Relaxed structures from a DFT study of these cases:
- N on O's site near the interface of amorphous Al2O3 on amorphous InGaZnO4
- N on O's site with added H near the interface of amorphous Al2O3 on amorphous InGaZnO4

They can include metastable forms and reference structures, such as a clean host or a free molecule. Learned potentials proposed many of the starting structures, and made any amorphous part.

A periodic cell (Al52Ga20HIn20NO157Zn20, charge +4, net moment 2 μB), relaxed in HSE06:
271
Lattice="11 0 0 0 11 0 0 0 25.6374" pbc="T T T"
O 0.25 9.858 0.236
Ga 8.3 3.727 0.278
O 7.561 9.415 0.273
In 2.585 3.907 0.456
Zn 6.867 0.177 0.606
Zn 3.486 0.559 0.662
O 5.649 7.204 0.695
Ga 5.679 5.295 1.011
In 10.934 6.086 1.003
O 5.805 3.167 1.141
O 9.004 5.276 1.125
In 3.539 7.459 1.127
In 9.406 9.028 1.064
O 1.378 7.653 1.18
O 3.828 5.326 1.378
O 9.094 2.644 1.57
Zn 0.007 2.808 1.579
O 0.371 0.879 1.734
O 2.96 2.17 1.729
O 3.303 9.913 1.719
Zn 1.444 9.62 1.8
O 0.992 4.429 2.084
O 5.87 0.212 2.385
Ga 5.832 2.042 2.513
O 9.829 7.47 2.531
O 8.858 10.441 2.576
O 6.438 5.546 2.762
Zn 8.533 5.842 2.932
Ga 10.412 0.205 3.139
O 4.235 7.703 3.127
Zn 8.887 2.797 3.442
Ga 2.905 2.05 3.536
In 4.312 9.874 3.508
O 0.534 9.662 3.57
Ga 1.698 4.859 3.684
O 7.184 2.05 3.795
O 4.667 2.683 3.821
Zn 5.041 4.656 3.837
Ga 10.926 7.881 3.949
O 1.22 6.575 4.094
In 6.107 7.294 4.057
In 7.448 10.859 4.183
O 9.556 4.37 4.369
O 3.075 0.502 4.535
O 10.148 1.419 4.482
O 1.691 3.115 4.524
O 6.041 9.343 4.525
O 3.31 5.119 4.628
Zn 3.092 7.113 4.659
O 8.02 6.828 4.761
Zn 1.701 10.184 5.076
O 6.318 4.294 5.337
O 3.166 8.937 5.304
Ga 5.981 2.464 5.373
Zn 10.847 3.175 5.42
O 8.855 10.06 5.54
O 10.681 7.963 5.776
In 8.288 4.965 5.877
O 5.116 6.802 5.887
O 6.747 0.916 5.975
O 4.437 2.517 6.446
In 2.83 3.926 6.396
In 8.634 8.171 6.423
In 9.868 0.525 6.6
Zn 3.433 0.823 6.604
O 0.784 10.579 6.721
In 4.654 8.594 6.785
O 0.866 4.416 6.852
Zn 0.197 6.226 6.887
O 9.892 2.577 7.045
Zn 5.72 5.323 7.087
O 9.243 6.247 7.298
Ga 0.468 8.883 7.321
O 6.869 8.733 7.4
O 7.425 4.248 7.639
O 1.568 7.468 7.609
O 4.448 10.527 7.575
In 6.599 10.897 7.765
O 4.086 4.617 7.946
O 2.6 2.11 8.048
O 8.586 0.443 8.292
O 9.987 8.837 8.408
In 8.116 2.526 8.541
Ga 4.384 2.705 8.501
O 6.021 1.847 8.739
In 0.239 3.281 8.675
O 4.426 8.204 8.856
Zn 8.346 5.459 8.985
O 6.102 5.984 9.104
O 0.085 1.239 9.315
Zn 2.031 7.303 9.424
In 6.562 8.005 9.353
Zn 1.917 0.954 9.578
O 9.403 3.885 9.634
Ga 4.503 5.313 9.695
Ga 4.372 9.85 9.678
O 6.288 10.116 9.789
O 3.83 0.579 10.041
O 1.504 4.194 10.03
Ga 9.925 7.977 10.052
N 1.972 9.433 10.074
O 8.285 7.081 10.194
In 9.596 0.248 10.335
O 4.359 3.524 10.272
O 0.345 6.919 10.445
O 3.301 6.418 10.528
Zn 6.177 1.14 10.599
O 8.051 1.679 10.594
H 3.649 0.764 10.984
Ga 2.725 3.352 11.177
O 9.683 9.396 11.234
O 1.599 9.607 11.232
O 2.138 1.664 11.525
O 4.428 9.197 11.514
In 9.136 3.023 11.715
In 0.882 5.401 11.746
Ga 4.173 7.406 11.841
Zn 7.544 6.425 12.06
O 5.576 6.327 12.19
O 5.332 1.165 12.321
O 10.137 0.957 12.353
O 10.957 3.602 12.39
O 8.207 4.702 12.472
O 2.733 4.526 12.566
Ga 0.891 1.339 12.829
Zn 5.177 10.329 12.793
O 8.188 7.988 13.141
Ga 9.725 9.109 13.069
Zn 4.444 4.974 13.285
O 3.091 7.557 13.29
Ga 2.043 9.091 13.329
O 0.351 8.319 13.55
Ga 6.024 2.09 13.714
O 7.881 2.234 13.711
O 0.161 5.69 13.702
O 1.617 10.838 13.742
O 5.922 3.904 13.947
Al 7.77 4.172 14.088
Al 10.955 3.991 14.196
O 6.337 10.158 14.267
O 0.588 2.265 14.394
Ga 7.078 8.493 14.459
O 9.426 10.041 14.639
In 9.364 1.165 14.835
Al 0.41 7.008 14.774
O 9.333 3.793 14.983
O 7.449 5.711 15.043
O 3.065 9.276 15.038
O 4.076 5.764 15.203
Al 3.569 7.562 15.248
O 5.626 7.633 15.323
O 5.365 1.522 15.382
Al 1.947 10.539 15.541
O 1.916 6.801 15.614
O 3.048 3.416 15.732
Al 6.187 0.019 15.832
Al 5.769 5.747 15.773
O 0.711 4.28 15.906
O 10.066 7.343 15.867
Al 2.437 5.075 15.984
Al 1.354 2.541 16.068
O 7.94 8.386 16.205
Al 9.784 9.125 16.225
O 7.848 0.381 16.294
O 2.254 1.058 16.263
Al 8.497 6.544 16.262
O 0.481 9.777 16.271
Al 4.553 2.811 16.391
O 10.458 1.904 16.603
O 5.679 4.191 16.735
Al 9.637 3.527 16.783
O 5.452 9.808 16.863
Al 6.297 8.213 17.041
O 8.858 5.129 17.264
O 3.926 7.707 17.3
O 7.954 2.849 17.354
O 6.708 6.421 17.363
Al 7.166 4.378 17.686
O 2.699 10.245 17.676
O 2.467 5.256 17.766
Al 7.86 1.189 17.863
O 4.282 1.999 17.911
Al 4.106 9.358 17.897
O 1.519 2.623 18.02
Al 0.982 9.662 17.978
Al 2.626 1.115 18.119
Al 2.674 6.902 18.319
O 10.063 9.163 18.309
O 10.305 3.553 18.518
O 1.316 8.021 18.48
Al 10.856 1.813 18.636
Al 1.147 4.335 18.633
O 6.426 0.546 18.653
O 0.812 0.218 18.806
O 9.279 0.869 18.824
O 0.109 5.785 18.845
O 6.669 8.491 18.757
Al 9.443 5.095 19.188
Al 7.174 6.802 19.228
O 8.925 6.897 19.243
Al 10.681 7.474 19.194
O 7.388 4.828 19.375
Al 5.083 1.558 19.47
Al 9.444 10.309 19.605
O 4.497 9.378 19.659
Al 6.327 9.991 19.822
O 3.318 0.937 19.855
O 3.389 6.767 19.93
O 1.863 4.256 20.322
O 0.444 1.916 20.42
O 5.891 6.43 20.407
O 5.952 2.841 20.456
O 7.968 10.15 20.481
Al 0.937 0.193 20.691
Al 6.102 4.656 20.831
Al 4.782 7.801 20.761
O 2.068 9.782 20.85
O 5.536 0.396 20.884
O 9.715 4.779 20.909
O 0.088 7.518 20.926
Al 3.727 10.543 20.932
O 10.433 10.307 21.021
Al 2.906 5.5 21.062
Al 1.27 3.009 21.449
O 6.139 8.834 21.471
O 4.33 4.601 21.668
Al 1.64 8.181 21.749
Al 6.575 1.693 21.81
Al 10.997 5.83 21.766
O 3.56 8.179 22.047
O 1.747 6.279 22.137
Al 7.564 9.632 22.124
O 8.244 2.354 22.242
O 7.169 4.857 22.319
Al 8.873 4.204 22.376
O 0.94 0.459 22.509
O 2.636 2.464 22.515
O 0.328 3.939 22.582
O 3.828 10.944 22.743
Al 10.577 10.215 22.83
Al 4.104 3.361 22.913
O 6.974 0.117 23.004
O 9.029 9.074 22.97
O 5.574 2.392 23.126
O 9.753 5.955 23.065
Al 2.41 0.839 23.288
O 0.74 8.841 23.261
Al 6.574 5.757 23.721
O 5.021 6.444 23.71
Al 9.25 7.468 23.745
Al 4.117 7.901 23.671
Al 5.318 10.827 23.703
Al 8.667 1.691 23.847
O 9.963 0.497 24.175
O 9.295 3.527 24.215
O 7.568 7.16 24.218
Al 0.092 3.858 24.284
O 5.339 9.132 24.253
O 4.047 3.451 24.688
O 2.816 8.055 24.831
O 2.107 0.483 24.949
Al 5.696 2.599 25.004
Al 1.032 8.385 24.991
O 6.703 4.617 25.124
O 1.012 5.071 25.148
O 5.159 0.78 25.226
O 7.477 1.928 25.167
O 10.26 7.636 25.211
Al 6.514 8.2 25.2
O 0.575 2.516 25.32
Al 0.395 0.686 25.47

A periodic cell (Al52Ga20HIn20NO157Zn20, charge +3, net moment 1 μB), relaxed in HSE06:
271
Lattice="11 0 0 0 11 0 0 0 25.6374" pbc="T T T"
Ga 8.297 3.723 0.312
O 7.576 9.452 0.273
O 0.245 9.908 0.272
In 2.595 3.954 0.495
Zn 6.887 0.218 0.605
Zn 3.52 0.538 0.636
O 5.682 7.208 0.675
Ga 5.698 5.312 1.043
O 8.995 5.298 1.068
In 10.954 6.117 1.092
In 3.554 7.497 1.1
O 1.38 7.705 1.143
In 9.408 9.053 1.09
O 5.869 3.197 1.171
O 3.853 5.378 1.339
O 3.086 2.198 1.618
O 9.087 2.651 1.623
Zn -0.001 2.886 1.639
O 3.349 9.824 1.59
O 0.409 0.95 1.774
Zn 1.477 9.641 1.822
O 0.923 4.495 2.19
O 5.871 0.231 2.35
Ga 5.848 2.063 2.545
O 9.736 7.492 2.546
O 8.871 10.473 2.625
O 6.423 5.549 2.826
Zn 8.519 5.744 2.92
Ga 10.432 0.26 3.148
O 4.3 7.734 3.106
Ga 2.912 2.01 3.409
In 4.365 9.892 3.413
Zn 8.876 2.802 3.522
O 0.507 9.704 3.556
O 7.174 2.019 3.83
O 1.21 6.725 3.839
O 4.66 2.656 3.867
Zn 5.013 4.66 3.913
Ga 1.425 4.864 3.947
Ga 10.868 7.943 3.931
In 6.109 7.313 4.118
O 3.059 0.371 4.188
In 7.456 10.883 4.219
O 1.7 2.977 4.326
O 9.322 4.491 4.27
Zn 3.019 7.118 4.495
O 10.135 1.397 4.568
O 3.263 5.145 4.603
O 6.034 9.382 4.563
O 7.95 6.898 4.947
Zn 1.775 10.201 5.009
O 3.099 8.85 5.307
Ga 5.813 2.401 5.456
O 6.193 4.222 5.495
Zn 0.171 2.862 5.607
O 8.759 10.052 5.682
O 10.637 8.028 5.761
O 0.864 4.774 5.865
In 8.201 4.971 5.902
O 6.806 0.989 6.031
O 5.156 6.785 5.968
In 2.834 3.995 6.353
In 9.864 0.487 6.644
O 4.247 2.352 6.577
In 8.57 8.169 6.573
Zn 0.162 6.276 6.727
O 0.877 10.594 6.721
In 4.58 8.562 6.753
Zn 2.872 0.913 7.013
O 9.834 2.562 7.114
O 1.595 2.451 7.159
Zn 5.635 5.358 7.252
O 9.292 6.239 7.322
Ga 0.495 8.87 7.258
O 4.409 10.57 7.311
O 1.544 7.44 7.62
O 6.811 8.776 7.658
In 6.593 10.901 7.732
O 7.417 4.358 7.778
O 4.026 4.49 8.059
O 8.576 0.395 8.356
O 10.04 8.845 8.406
In 8.143 2.555 8.52
Ga 4.466 2.676 8.51
O 6.115 1.857 8.697
In 0.293 2.99 8.742
O 4.111 8.421 8.862
Zn 8.488 5.495 8.987
O 3.381 1.106 9.087
O 5.943 6.162 9.149
Ga 4.107 10.292 9.185
Zn 2.332 7.316 9.319
O 0.128 1.002 9.418
In 6.292 8.147 9.629
O 9.52 3.837 9.658
O 5.851 10.32 9.888
Ga 9.999 7.892 10.002
Zn 1.794 0.676 10.149
O 1.621 3.914 10.05
Ga 4.737 5.227 10.138
O 8.297 7.071 10.185
In 9.495 0.162 10.338
O 4.531 3.386 10.358
O 0.494 6.913 10.39
Zn 6.142 1.335 10.594
O 8.042 1.686 10.589
O 3.326 6.392 10.643
O 2.702 9.902 10.608
Ga 2.896 3.144 11.207
O 9.75 9.312 11.215
In 1.056 5.316 11.616
In 9.162 2.986 11.704
O 2.27 1.533 11.8
O 5.518 5.732 11.931
Zn 7.578 6.308 11.945
N 3.168 9.798 11.858
Ga 4.339 7.171 12.009
O 5.746 8.415 12.006
O 10.124 0.962 12.285
O 5.304 1.22 12.267
O 0.042 3.484 12.385
Zn 5.048 10.33 12.384
O 8.247 4.632 12.496
O 2.774 4.367 12.555
Ga 0.764 1.607 12.799
Ga 9.708 8.926 13.016
O 8.219 7.819 13.184
Ga 2.147 9.08 13.329
O 3.257 7.471 13.392
O 0.449 8.266 13.43
Zn 4.388 4.716 13.459
O 0.268 5.625 13.56
Ga 6.051 1.966 13.72
O 7.91 2.173 13.736
Ga 6.62 8.445 13.812
O 5.945 3.772 14.006
O 1.256 10.771 13.964
Al 7.758 4.11 14.106
O 6.252 10.213 14.085
H 0.33 10.491 14.105
Al 10.974 4.001 14.203
O 0.549 2.271 14.462
O 9.611 10.044 14.505
Al 0.507 6.936 14.636
In 9.344 1.164 14.907
O 9.353 3.804 14.976
O 7.42 5.647 15.032
O 3.033 9.273 15.012
O 5.664 7.643 15.227
O 4.119 5.716 15.257
Al 3.608 7.535 15.276
O 5.369 1.468 15.4
O 1.947 6.758 15.572
O 3.064 3.392 15.739
O 10.124 7.262 15.651
Al 6.192 10.936 15.713
Al 5.795 5.754 15.842
Al 1.962 10.429 15.789
O 0.725 4.293 15.9
Al 2.456 5.057 16.02
Al 9.787 9.022 16.016
Al 1.354 2.537 16.107
Al 8.544 6.535 16.132
O 7.847 0.315 16.25
O 2.226 1.041 16.302
O 8.122 8.347 16.292
Al 4.579 2.775 16.406
O 0.41 9.7 16.388
O 10.457 1.91 16.632
Al 9.645 3.547 16.792
O 5.692 4.164 16.772
O 5.472 9.765 16.794
Al 6.484 8.274 16.961
O 8.847 5.152 17.23
O 3.881 7.677 17.244
O 7.974 2.811 17.315
O 6.664 6.455 17.345
O 2.676 10.157 17.611
Al 7.197 4.344 17.681
Al 7.859 1.14 17.834
O 2.454 5.243 17.79
O 4.263 1.977 17.925
Al 4.139 9.309 17.861
O 1.508 2.645 18.034
Al 0.916 9.602 18.117
Al 2.597 1.107 18.157
Al 2.691 6.884 18.341
O 10.28 3.558 18.531
O 1.341 7.968 18.55
O 6.426 0.526 18.641
O 10.164 9.126 18.605
Al 10.845 1.816 18.654
Al 1.132 4.344 18.678
O 6.7 8.523 18.725
O 0.87 0.248 18.814
O 9.285 0.832 18.806
O 0.087 5.779 18.894
Al 9.424 5.092 19.249
Al 7.172 6.819 19.191
O 8.911 6.871 19.324
Al 10.67 7.466 19.301
O 7.412 4.796 19.361
Al 5.083 1.532 19.477
O 4.494 9.355 19.628
Al 9.436 10.319 19.696
Al 6.329 9.981 19.826
O 3.314 0.897 19.86
O 3.427 6.743 19.937
O 1.869 4.264 20.348
O 0.444 1.946 20.431
O 5.909 6.418 20.372
O 5.962 2.821 20.451
O 7.947 10.186 20.524
Al 0.941 0.225 20.727
Al 6.113 4.647 20.823
Al 4.798 7.782 20.758
O 2.031 9.78 20.846
O 5.524 0.375 20.88
Al 3.718 10.496 20.949
O 9.74 4.744 20.96
O 0.082 7.495 21.02
Al 2.926 5.498 21.083
O 10.415 10.399 21.101
Al 1.284 3.015 21.484
O 6.15 8.814 21.451
O 4.353 4.593 21.656
Al 6.579 1.679 21.821
Al 0.031 5.801 21.84
Al 1.633 8.193 21.793
O 3.575 8.245 22.022
O 1.796 6.298 22.167
Al 7.557 9.623 22.151
O 8.243 2.357 22.251
O 7.164 4.87 22.317
Al 8.852 4.213 22.409
O 0.967 0.507 22.528
O 2.673 2.473 22.511
O 0.411 3.986 22.635
O 3.829 10.944 22.753
Al 4.127 3.379 22.928
Al 10.582 10.26 22.886
O 6.96 0.116 23.001
O 9.031 9.085 22.993
O 5.589 2.403 23.128
O 9.762 5.95 23.11
Al 2.434 0.867 23.308
O 0.748 8.886 23.29
O 5.018 6.465 23.632
Al 6.566 5.774 23.724
Al 4.126 7.926 23.652
Al 5.32 10.844 23.715
Al 9.26 7.477 23.773
Al 8.694 1.729 23.861
O 9.976 0.527 24.193
O 9.304 3.537 24.207
O 7.565 7.177 24.208
O 5.355 9.144 24.248
Al 0.095 3.903 24.33
O 4.061 3.485 24.693
O 2.817 8.06 24.792
O 2.104 0.515 24.959
Al 5.709 2.646 25.017
Al 1.033 8.411 25.021
O 6.687 4.619 25.111
O 5.182 0.81 25.216
O 7.496 1.951 25.173
O 1.019 5.102 25.206
O 10.262 7.667 25.233
Al 6.539 8.228 25.207
O 0.551 2.553 25.359
Al 0.409 0.734 25.518

A periodic cell (Al52Ga20HIn20NO157Zn20, charge +2), relaxed in HSE06:
271
Lattice="11 0 0 0 11 0 0 0 25.6374" pbc="T T T"
Ga 8.298 3.72 0.315
O 7.585 9.444 0.267
O 0.256 9.901 0.273
In 2.595 3.943 0.488
Zn 6.888 0.209 0.601
Zn 3.529 0.527 0.637
O 5.693 7.197 0.674
Ga 5.698 5.3 1.047
O 8.995 5.298 1.072
In 10.957 6.112 1.099
In 3.56 7.489 1.092
O 1.385 7.697 1.137
In 9.417 9.049 1.091
O 5.871 3.186 1.172
O 3.852 5.372 1.316
O 3.084 2.192 1.61
O 9.083 2.65 1.626
Zn 10.995 2.877 1.645
O 3.358 9.799 1.567
O 0.405 0.943 1.776
Zn 1.486 9.63 1.833
O 0.92 4.485 2.193
O 5.86 0.224 2.326
O 9.746 7.489 2.544
Ga 5.854 2.05 2.55
O 8.883 10.464 2.625
O 6.418 5.529 2.828
Zn 8.52 5.738 2.931
O 4.301 7.714 3.098
Ga 10.443 0.248 3.163
Ga 2.91 2 3.402
In 4.37 9.871 3.4
Zn 8.874 2.785 3.532
O 0.522 9.697 3.566
O 7.179 1.985 3.834
O 1.213 6.717 3.831
O 4.659 2.633 3.868
Zn 5.02 4.64 3.94
Ga 10.874 7.939 3.937
Ga 1.421 4.853 3.953
O 3.041 0.338 4.122
In 6.108 7.296 4.12
In 7.466 10.866 4.228
O 1.7 2.96 4.33
O 9.31 4.478 4.273
Zn 3.021 7.104 4.496
O 6.049 9.365 4.53
O 10.131 1.392 4.573
O 3.259 5.13 4.593
O 7.956 6.886 4.935
Zn 1.799 10.201 5.038
O 3.125 8.84 5.297
Ga 5.788 2.369 5.481
O 6.194 4.184 5.5
Zn 0.167 2.843 5.632
O 8.778 10.038 5.672
O 10.637 8.014 5.762
O 0.855 4.763 5.858
In 8.19 4.964 5.908
O 6.777 0.946 6.039
O 5.17 6.762 5.969
In 2.823 3.96 6.343
O 4.228 2.312 6.583
In 8.568 8.159 6.579
In 9.841 0.473 6.671
Zn 0.17 6.266 6.742
O 0.864 10.591 6.73
In 4.586 8.533 6.775
Zn 2.849 0.909 7.11
O 9.831 2.537 7.141
O 1.565 2.431 7.169
Zn 5.618 5.35 7.301
O 9.293 6.231 7.321
Ga 0.481 8.867 7.261
O 4.344 10.534 7.346
O 1.554 7.456 7.611
O 6.812 8.772 7.647
O 7.416 4.363 7.778
In 6.559 10.904 7.773
O 3.992 4.474 8.01
O 8.565 0.397 8.394
O 10.021 8.842 8.395
In 8.133 2.559 8.536
Ga 4.453 2.703 8.542
O 6.111 1.884 8.707
In 0.302 2.958 8.793
O 4.192 8.353 8.874
Zn 8.476 5.505 8.997
O 3.384 1.134 9.128
O 5.935 6.133 9.179
Ga 4.074 10.24 9.219
Zn 2.31 7.378 9.332
O 0.132 1.014 9.566
In 6.317 8.141 9.643
O 9.503 3.839 9.654
O 5.851 10.345 9.841
Ga 9.983 7.913 10.01
O 1.64 3.894 10.056
Zn 1.821 0.567 10.237
O 8.283 7.094 10.179
Ga 4.725 5.299 10.261
In 9.465 0.193 10.42
O 4.539 3.445 10.37
O 0.459 6.918 10.379
O 2.655 9.806 10.482
Zn 6.123 1.303 10.602
O 8.027 1.701 10.635
O 3.221 6.387 10.658
Ga 2.916 3.12 11.221
O 9.749 9.331 11.238
In 1.138 5.349 11.597
In 9.131 3.062 11.705
N 3.261 9.37 11.738
O 2.274 1.521 11.83
O 5.428 5.943 11.937
Ga 4.174 7.522 11.875
Zn 7.476 6.369 11.957
O 5.846 8.49 11.97
O 5.224 1.24 12.253
O 0.016 3.512 12.35
Zn 4.896 10.361 12.422
O 10.06 1.006 12.474
O 8.173 4.684 12.47
O 2.785 4.348 12.559
Ga 0.76 1.655 12.802
Ga 9.713 8.899 13.037
O 8.22 7.815 13.22
Ga 2.192 9.066 13.297
Zn 4.364 4.969 13.408
O 0.468 8.276 13.434
O 3.299 7.399 13.464
O 0.362 5.632 13.566
Ga 5.934 2.064 13.692
O 7.799 2.228 13.727
Ga 6.593 8.477 13.768
O 1.277 10.77 13.945
O 5.875 3.872 13.973
Al 7.721 4.127 14.084
O 6.183 10.233 14.073
H 0.352 10.486 14.066
Al 0.013 4.024 14.183
O 0.759 2.407 14.421
O 9.602 10.032 14.509
Al 0.541 6.953 14.641
In 9.273 1.164 14.807
O 9.369 3.792 14.898
O 7.432 5.637 15.05
O 3.045 9.277 15.015
O 5.691 7.654 15.233
O 4.113 5.727 15.331
Al 3.618 7.537 15.292
O 5.32 1.508 15.38
O 1.941 6.776 15.635
O 10.133 7.265 15.627
Al 6.149 10.97 15.681
O 3.04 3.421 15.8
Al 5.803 5.748 15.845
Al 1.959 10.435 15.763
O 0.66 4.309 15.986
Al 9.799 9.022 16.006
Al 1.374 2.543 16.104
Al 2.442 5.077 16.06
Al 8.557 6.546 16.124
O 7.81 0.339 16.202
O 2.239 1.036 16.304
O 8.149 8.351 16.325
Al 4.567 2.803 16.417
O 0.423 9.691 16.385
O 10.471 1.895 16.535
Al 9.725 3.57 16.723
O 5.714 4.157 16.779
O 5.476 9.79 16.793
Al 6.489 8.287 16.936
O 8.882 5.156 17.21
O 8.021 2.816 17.271
O 6.679 6.459 17.344
O 3.898 7.689 17.264
Al 7.24 4.335 17.65
O 2.683 10.159 17.623
Al 7.873 1.15 17.788
O 2.463 5.246 17.828
O 4.269 1.978 17.929
Al 4.152 9.322 17.859
O 1.507 2.626 18.041
Al 0.927 9.596 18.11
Al 2.606 1.097 18.15
Al 2.703 6.893 18.346
O 10.291 3.545 18.508
O 6.452 0.544 18.638
Al 10.854 1.81 18.641
O 1.348 7.965 18.564
O 10.175 9.12 18.609
Al 1.127 4.336 18.671
O 6.699 8.53 18.713
O 0.87 0.238 18.817
O 9.297 0.824 18.767
O 0.09 5.772 18.908
Al 9.427 5.081 19.232
Al 7.177 6.822 19.163
O 7.431 4.781 19.341
O 8.915 6.865 19.322
Al 10.672 7.462 19.302
Al 5.098 1.535 19.47
O 4.505 9.361 19.63
Al 9.447 10.323 19.681
Al 6.343 9.989 19.809
O 3.321 0.897 19.862
O 3.44 6.745 19.943
O 1.869 4.257 20.35
O 0.44 1.94 20.43
O 5.926 6.415 20.358
O 5.973 2.822 20.452
O 7.958 10.189 20.515
Al 0.946 0.222 20.722
Al 6.131 4.645 20.805
Al 4.813 7.781 20.751
O 5.537 0.376 20.874
O 2.039 9.777 20.851
Al 3.726 10.495 20.942
O 9.745 4.733 20.951
O 0.084 7.494 21.024
Al 2.933 5.491 21.073
O 10.416 10.402 21.098
O 6.164 8.81 21.448
Al 1.285 3.008 21.481
O 4.362 4.59 21.648
Al 6.587 1.677 21.815
Al 0.035 5.795 21.825
Al 1.641 8.188 21.789
O 3.586 8.241 22.02
Al 7.569 9.622 22.139
O 8.253 2.351 22.25
O 1.801 6.29 22.16
O 7.174 4.865 22.31
Al 8.862 4.207 22.402
O 0.974 0.504 22.525
O 2.679 2.47 22.508
O 0.409 3.974 22.634
O 3.838 10.941 22.748
Al 4.136 3.375 22.919
Al 10.59 10.256 22.88
O 6.969 0.11 22.997
O 9.038 9.08 22.988
O 5.599 2.401 23.124
O 9.769 5.943 23.102
Al 2.442 0.863 23.305
O 0.755 8.883 23.289
O 5.027 6.457 23.63
Al 4.134 7.917 23.647
Al 6.574 5.764 23.721
Al 5.329 10.834 23.708
Al 9.268 7.471 23.766
Al 8.7 1.724 23.862
O 9.982 0.522 24.193
O 9.306 3.533 24.209
O 7.574 7.167 24.205
O 5.362 9.135 24.247
Al 0.095 3.897 24.331
O 4.066 3.477 24.686
O 2.821 8.046 24.783
O 2.112 0.514 24.957
Al 5.713 2.638 25.015
Al 1.039 8.405 25.02
O 6.691 4.609 25.109
O 5.184 0.804 25.205
O 7.5 1.942 25.171
O 1.018 5.096 25.207
O 10.267 7.662 25.229
Al 6.548 8.218 25.204
O 0.552 2.547 25.36
Al 0.417 0.727 25.521
